Relaxed crystal structures

Sr3NiC6 (P63/m), relaxed in r2SCAN:
{"group": "P6_3/m", "cell": {"a": 9, "c": 5.609}, "sites": [["Sr", "6h", 0.3545, 0.0341, 0.25], ["Ni", "2c", "1/3", "2/3", 0.25], ["C", "6h", 0.1361, 0.6792, 0.25], ["C", "6h", -0.0007, 0.6872, 0.25]]}

K3Ni(CN)3 (P63/m), relaxed in r2SCAN:
{"group": "P6_3/m", "cell": {"a": 9.229, "c": 5.912}, "sites": [["K", "6h", 0.3601, 0.0577, 0.25], ["Ni", "2c", "1/3", "2/3", 0.25], ["C", "6h", 0.145, 0.6826, 0.25], ["N", "6h", 0.0228, 0.6943, 0.25]]}

Ca3NiC6 (P63/m), relaxed in r2SCAN:
{"group": "P6_3/m", "cell": {"a": 8.62, "c": 5.267}, "sites": [["Ca", "6h", 0.3497, 0.0261, 0.25], ["Ni", "2c", "1/3", "2/3", 0.25], ["C", "6h", 0.1262, 0.6764, 0.25], ["C", "6h", -0.0175, 0.6826, 0.25]]}
